Relaxed structures from a DFT study of Ti on B's site in free-standing monolayer h-BN

They can include metastable forms and reference structures, such as a clean host or a free molecule. Learned potentials proposed many of the starting structures, and made any amorphous part.

A slab (B143N144Ti, charge -1, net moment 2 μB), relaxed in r2SCAN+rVV10:
288
Lattice="29.9931 0 0 -14.9966 25.9748 0 0 0 16" pbc="T T F"
B 9.995 -0.001 6.943
B 12.496 -0.001 6.901
B 14.997 -0.001 6.891
B 17.498 -0.001 6.904
B 19.998 -0.001 6.948
N 12.496 1.443 6.914
N 14.996 1.443 6.9
N 17.497 1.443 6.913
B 11.243 2.163 6.939
B 13.745 2.164 6.91
B 16.247 2.164 6.908
B 18.749 2.163 6.936
N 11.245 3.607 6.946
N 13.746 3.607 6.917
N 16.246 3.607 6.914
N 18.747 3.607 6.939
B 12.494 4.328 6.931
B 14.996 4.328 6.916
B 17.498 4.328 6.925
N 12.496 5.772 6.932
N 14.996 5.772 6.919
N 17.497 5.772 6.925
B 11.244 6.492 6.944
B 13.745 6.493 6.924
B 16.247 6.493 6.92
B 18.748 6.492 6.933
N 11.246 7.936 6.937
N 13.746 7.937 6.924
N 16.246 7.937 6.92
N 18.746 7.936 6.925
N 21.246 7.936 6.938
B -4.997 8.656 6.947
B 9.995 8.657 6.941
B 12.495 8.658 6.929
B 14.996 8.659 6.922
B 17.497 8.658 6.92
B 19.998 8.657 6.925
B 22.498 8.656 6.935
N -4.998 10.101 6.912
N -2.499 10.102 6.914
N 0 10.102 6.92
N 2.499 10.101 6.927
N 4.998 10.101 6.931
N 7.497 10.1 6.932
N 9.997 10.101 6.93
N 12.496 10.102 6.928
N 14.996 10.102 6.924
N 17.496 10.102 6.919
N 19.996 10.101 6.914
N 22.496 10.101 6.912
B -6.247 10.822 6.903
B -3.748 10.821 6.901
B -1.249 10.821 6.903
B 1.249 10.821 6.909
B 3.748 10.821 6.917
B 6.247 10.821 6.922
B 8.746 10.822 6.926
B 11.246 10.824 6.929
B 13.746 10.825 6.929
B 16.246 10.825 6.924
B 18.746 10.824 6.916
B 21.246 10.822 6.908
N -6.248 12.266 6.887
N -3.749 12.266 6.88
N -1.249 12.266 6.88
N 1.25 12.266 6.885
N 3.749 12.266 6.894
N 6.248 12.266 6.906
N 8.748 12.266 6.918
N 11.247 12.267 6.93
N 13.747 12.267 6.937
N 16.246 12.267 6.932
N 18.746 12.267 6.917
N 21.245 12.266 6.9
B -7.498 12.988 6.89
B -4.998 12.987 6.878
B -2.499 12.986 6.874
B 0 12.986 6.876
B 2.499 12.986 6.883
B 4.998 12.987 6.895
B 7.498 12.988 6.909
B 9.997 12.989 6.926
B 12.497 12.991 6.941
B 14.996 12.991 6.944
B 17.496 12.991 6.931
B 19.996 12.989 6.909
N -7.498 14.43 6.885
N -4.998 14.43 6.869
N -2.499 14.43 6.863
N 0 14.43 6.865
N 2.5 14.43 6.873
N 4.999 14.43 6.886
N 7.498 14.431 6.906
N 9.998 14.432 6.932
N 17.496 14.433 6.946
N 19.995 14.432 6.913
B -8.748 15.154 6.901
B -6.248 15.152 6.875
B -3.749 15.152 6.863
B -1.249 15.151 6.861
B 1.25 15.151 6.866
B 3.749 15.152 6.877
B 6.249 15.153 6.895
B 8.748 15.154 6.923
B 18.745 15.156 6.939
N -8.748 16.595 6.907
N -6.248 16.595 6.873
N -3.749 16.595 6.859
N -1.249 16.595 6.857
N 1.25 16.595 6.862
N 3.749 16.595 6.873
N 6.249 16.595 6.895
N 8.748 16.596 6.932
B -9.998 17.319 6.943
B -7.499 17.318 6.892
B -4.999 17.317 6.865
B -2.499 17.316 6.856
B 0 17.316 6.858
B 2.5 17.316 6.867
B 5 17.317 6.884
B 7.499 17.319 6.917
N -7.497 18.759 6.899
N -4.998 18.759 6.866
N -2.499 18.759 6.856
N 0 18.759 6.857
N 2.5 18.759 6.866
N 4.999 18.759 6.887
N 7.498 18.76 6.928
B -8.749 19.483 6.942
B -6.249 19.482 6.886
B -3.749 19.481 6.862
B -1.249 19.481 6.857
B 1.25 19.481 6.862
B 3.75 19.481 6.877
B 6.25 19.482 6.911
N -6.247 20.923 6.896
N -3.748 20.924 6.866
N -1.249 20.924 6.859
N 1.25 20.924 6.864
N 3.749 20.924 6.882
N 6.248 20.924 6.921
B -7.5 21.646 6.941
B -5 21.646 6.886
B -2.5 21.646 6.865
B 0 21.645 6.864
B 2.501 21.646 6.875
B 5.001 21.646 6.905
N -4.998 23.088 6.899
N -2.499 23.088 6.874
N 0 23.088 6.87
N 2.5 23.088 6.882
N 4.999 23.088 6.916
B -6.251 23.81 6.942
B -3.75 23.81 6.892
B -1.25 23.81 6.876
B 1.251 23.81 6.879
B 3.751 23.81 6.902
N -3.749 25.253 6.907
N -1.25 25.253 6.886
N 1.25 25.253 6.888
N 3.749 25.253 6.913
B 7.496 -0.002 7.04
B 22.498 -0.001 7.046
N 9.995 1.442 6.96
N 19.997 1.443 6.958
B 8.74 2.162 7.012
B 21.252 2.162 7.005
N 8.745 3.606 7.013
N 21.247 3.607 7
B 9.992 4.326 6.974
B 20 4.327 6.962
B 22.501 4.325 7.036
N 7.495 5.77 7.022
N 9.995 5.771 6.966
N 19.997 5.771 6.951
N 22.497 5.771 7
B -3.747 6.492 7.045
B 6.242 6.488 7.028
B 8.743 6.49 6.981
B 21.249 6.491 6.962
B 23.75 6.489 7.004
N -3.749 7.938 6.975
N -1.25 7.938 6.99
N 1.249 7.938 6.999
N 3.748 7.936 6.996
N 6.246 7.934 6.981
N 8.746 7.935 6.958
N 23.746 7.935 6.957
B -2.498 8.656 6.958
B 0 8.655 6.968
B 2.498 8.655 6.972
B 4.996 8.655 6.969
B 7.494 8.655 6.956
N 12.497 14.433 6.958
N 14.996 14.433 6.966
B 11.248 15.157 6.957
B 13.747 15.158 6.981
B 16.246 15.158 6.974
N 11.248 16.598 6.981
N 13.747 16.599 7.022
N 16.246 16.598 7.013
N 18.745 16.597 6.96
B 9.999 17.321 6.969
B 12.499 17.325 7.028
B 17.495 17.325 7.011
N -9.996 18.759 6.966
N 9.998 18.76 6.997
B -11.247 19.484 7.04
B 8.75 19.484 6.973
N -8.746 20.923 6.967
N 8.747 20.924 7
B 7.501 21.647 6.969
N -7.496 23.087 6.967
N 7.497 23.088 6.991
B 6.252 23.81 6.959
N -6.247 25.253 6.966
N 6.247 25.253 6.976
N 7.495 1.442 7.064
N 22.497 1.443 7.06
B 23.754 2.161 7.146
N 6.246 3.606 7.132
N 23.746 3.607 7.113
B 7.49 4.324 7.055
B 25.002 4.322 7.146
N -2.502 5.778 7.107
N 0 5.778 7.143
N 2.5 5.775 7.127
N 4.996 5.769 7.085
N 24.996 5.77 7.06
B -1.249 6.491 7.078
B 1.248 6.491 7.088
B 3.745 6.49 7.068
B 14.997 17.326 7.055
N 12.499 18.764 7.085
N 14.997 18.763 7.132
N 17.495 18.763 7.064
B 11.249 19.486 7.069
N -11.242 20.919 7.094
N 11.245 20.922 7.127
B -9.998 21.647 7.055
B 9.999 21.649 7.089
N -9.991 23.085 7.113
N 9.993 23.086 7.144
B -8.749 23.81 7.055
B 8.751 23.81 7.079
N -8.741 25.252 7.094
N 8.742 25.252 7.108
B 6.237 2.16 7.156
B -2.499 4.334 7.248
B 4.988 4.32 7.168
B 13.749 19.495 7.168
B 16.245 19.494 7.156
B -12.491 21.643 7.241
B -9.992 25.971 7.241
B 9.993 25.972 7.249
N 4.997 1.442 7.274
N 24.994 1.444 7.269
N 3.747 3.605 7.289
N 26.243 3.608 7.269
B -0.001 4.333 7.315
B 2.496 4.33 7.268
N 13.748 20.927 7.289
N 16.247 20.926 7.274
B 12.494 21.648 7.269
B -11.241 23.806 7.29
B 11.243 23.809 7.316
B 3.732 2.153 7.411
B 26.257 2.157 7.399
N -1.261 3.634 7.385
N 1.257 3.629 7.398
B 14.998 21.667 7.411
N -12.477 23.065 7.369
N 12.482 23.072 7.398
N -11.217 25.247 7.37
N 11.218 25.25 7.385
N 2.505 1.442 7.665
N 27.483 1.449 7.66
B -1.248 2.211 7.72
B 1.236 2.2 7.723
N 15 23.084 7.664
B -13.698 23.79 7.718
B 13.71 23.804 7.724
B -12.455 25.943 7.718
B 12.458 25.95 7.721
N -0.01 1.624 8.071
N -13.571 25.152 8.078
N 13.584 25.172 8.073
Ti -14.981 25.966 9.144
